Relaxed surfaces of Co3Si (I-4)

Miller indices refer to the conventional cell with roughly a = 8.9 Å, c = 4.3 Å. A slab's termination, or an adsorbate's site, needn't be the most stable one. Unless it was free, the lattice is the bulk crystal's, which may come from another functional.

A (101) slab (36 Co and 12 Si atoms, net moment 51.9 μB), relaxed in r2SCAN with the first 18 atoms held:
48
Lattice="6.6502 0 0 0.7498 6.6078 0 0 0 25.8535" pbc="T T F"
Co 3.662 3.536 10.868
Co 5.106 5.78 10.998
Si 1.11 0.657 11.419
Co 0.694 5.337 11.69
Co 1.224 2.843 12.05
Co 5.711 1.398 12.118
Co 3.227 1.132 12.228
Co 3.117 5.413 12.427
Co 5.482 3.864 12.659
Si 3.254 3.24 13.093
Co 5.67 6.095 13.479
Co 0.688 0.348 13.68
Co 1.302 4.472 13.929
Si 6.715 2.55 14.039
Si 2.874 0.074 14.264
Co 4.571 1.845 14.34
Co 2.163 2.197 14.856
Co 3.606 4.441 14.986
Co 5.926 0.813 7.275
Si 2.658 2.064 7.383
Co 1.418 0.179 7.898
Co 2.676 4.301 8.096
Co 0.497 2.757 8.154
Co 3.869 0.146 8.409
Co 4.654 2.444 8.37
Co 7.006 5.325 8.663
Si 4.809 4.584 8.924
Co 6.385 0.845 9.581
Co 2.167 1.738 9.711
Si 1.556 3.922 10.048
Co 2.857 5.825 9.981
Si 4.326 1.394 10.305
Co 6.058 3.267 10.358
Si 7.002 5.948 15.402
Co 5.827 4.004 15.603
Co 4.213 0.105 16.086
Co 6.419 1.542 16.079
Co 2.439 6.444 16.192
Co 1.617 4.077 16.412
Co 4.005 2.515 16.642
Si 1.842 2.014 17.234
Co 4.172 4.761 17.343
Co 6.518 5.587 17.595
Co 6.326 3.214 17.798
Si 5.176 1.184 18.145
Co 3.085 0.331 18.233
Si 2.08 5.26 18.29
Co 0.659 0.763 18.573

A (210) slab (72 Co and 24 Si atoms, net moment 102.6 μB), relaxed in r2SCAN:
96
Lattice="4.4659 0 0 0 19.8089 0 0 0 25.1283" pbc="T T F"
Si 2.359 15.083 6.977
Si 2.139 1.682 7.327
Co 4.411 1.222 7.437
Co 3.263 8.462 7.363
Si 0.088 12.285 7.433
Co 1.043 16.882 7.401
Co 0.079 14.587 7.516
Co 3.392 6.077 7.586
Co 3.277 3.612 7.658
Co 1.106 7.506 7.664
Co 1.471 10.447 7.808
Co 2.309 12.947 7.783
Co 2.217 19.27 7.834
Si 4.429 18.883 8.026
Co 1.016 5.028 8.129
Co 3.22 16.969 8.298
Co 0.931 2.87 8.983
Co 3.404 10.984 8.968
Si 0.169 9.107 9.072
Co 2.138 15.033 9.335
Co 3.223 1.556 9.489
Si 2.178 6.424 9.48
Co 2.366 8.742 9.574
Co 0.139 13.156 9.633
Si 4.39 15.483 9.604
Co 1.131 17.502 9.633
Co 1.013 0.461 9.661
Co 3.511 4.482 9.719
Co 4.379 6.898 9.745
Si 2.347 12.854 10.071
Co 3.146 18.98 10.133
Co 1.157 10.918 10.276
Co 1.07 4.997 10.9
Si 2.242 3.037 10.951
Co 3.2 16.8 11.074
Co 0.036 2.687 11.404
Co 4.441 9.019 11.372
Co 3.545 11.447 11.462
Co 3.408 14.28 11.497
Si 4.369 0.422 11.603
Co 2.31 7.184 11.636
Co 1.146 15.506 11.564
Si 2.227 9.489 11.713
Co 2.133 0.926 11.839
Co 1.265 18.344 11.775
Co 1.007 12.976 12.041
Co 3.299 4.935 12.139
Si 0.052 6.862 12.09
Si 0.052 16.909 13.039
Co 3.299 18.836 12.989
Co 1.007 10.795 13.088
Co 2.133 3.036 13.289
Co 1.265 5.427 13.353
Si 2.227 14.281 13.415
Si 4.369 3.54 13.525
Co 2.31 16.586 13.492
Co 1.146 8.265 13.564
Co 3.408 9.491 13.631
Co 0.036 1.275 13.725
Co 3.545 12.323 13.666
Co 4.441 14.751 13.756
Co 3.2 6.971 14.054
Si 2.242 0.925 14.178
Co 1.07 18.774 14.228
Co 1.157 12.853 14.852
Co 3.146 4.79 14.995
Si 2.347 10.916 15.057
Co 4.379 16.872 15.383
Co 3.511 19.288 15.409
Co 1.013 3.501 15.468
Co 1.131 6.269 15.496
Si 4.39 8.288 15.524
Co 0.139 10.614 15.496
Co 3.223 2.406 15.639
Co 2.366 15.029 15.554
Si 2.178 17.347 15.648
Co 2.138 8.738 15.793
Co 0.931 1.092 16.145
Si 0.169 14.663 16.056
Co 3.404 12.787 16.161
Co 3.22 6.802 16.831
Co 1.016 18.743 17
Si 4.429 4.888 17.102
Co 2.217 4.501 17.294
Co 2.309 10.823 17.345
Co 1.471 13.323 17.32
Co 3.277 0.35 17.47
Co 1.106 16.265 17.464
Co 3.392 17.694 17.542
Co 0.079 9.184 17.612
Co 4.411 2.74 17.692
Co 1.043 6.889 17.727
Si 0.088 11.486 17.696
Si 2.139 2.279 17.802
Co 3.263 15.308 17.766
Si 2.359 8.687 18.151

A (310) slab (48 Co and 16 Si atoms, net moment 69.1 μB), relaxed in r2SCAN:
64
Lattice="4.4659 0 0 2.233 14.007 0 0 0 25.0908" pbc="T T F"
Co 1.412 7.243 7.171
Si 4.367 3.05 7.452
Co 2.179 2.609 7.589
Co 1.102 4.942 7.66
Co 3.481 6.389 7.867
Si 2.362 10.829 7.946
Co 5.546 12.653 8.118
Co 4.45 0.929 8.244
Si 2.185 0.62 8.526
Co 4.536 10.481 8.595
Si 4.48 8.214 8.695
Co 3.165 4.434 8.949
Co 2.273 8.802 8.931
Co 3.228 12.788 9.093
Co 1.37 6.376 9.424
Co 1.034 3.27 9.615
Co 3.305 2.153 9.911
Co 5.596 13.47 10.31
Co 3.388 6.973 10.44
Co 2.11 11.033 10.352
Co 0.938 0.991 10.594
Si 4.363 11.481 10.628
Si 4.543 5.029 10.779
Co 4.568 9.168 10.791
Co 2.32 4.778 11.318
Si 2.305 8.928 11.263
Si 2.134 2.546 11.77
Co 5.557 7.066 11.753
Co 3.205 13.015 11.895
Co 4.361 3.059 11.98
Co 3.485 0.675 12.268
Co 5.604 11.918 12.52
Co 3.371 10.493 12.571
Co 3.485 7.73 12.823
Co 4.361 5.346 13.11
Co 5.438 9.396 13.196
Co 1.091 1.338 13.338
Si 2.134 5.859 13.321
Co 2.32 3.627 13.773
Si 4.538 13.483 13.828
Si 4.543 3.376 14.312
Co 2.335 13.243 14.3
Co 5.404 7.413 14.496
Si 2.13 10.93 14.463
Co 3.388 1.431 14.65
Co 4.343 11.378 14.739
Co 3.363 8.941 14.78
Co 3.305 6.252 15.18
Co 1.034 5.134 15.475
Co 1.37 2.028 15.667
Co 5.461 9.623 15.998
Co 3.165 3.97 16.142
Co 4.506 13.61 16.16
Si 4.48 0.19 16.396
Co 2.303 11.93 16.496
Si 2.185 7.785 16.564
Co 4.45 7.476 16.847
Co 3.313 9.759 16.973
Si 4.594 11.583 17.145
Co 3.481 2.015 17.224
Co 1.102 3.462 17.43
Co 2.179 5.795 17.502
Si 4.367 5.354 17.638
Co 1.412 1.161 17.92
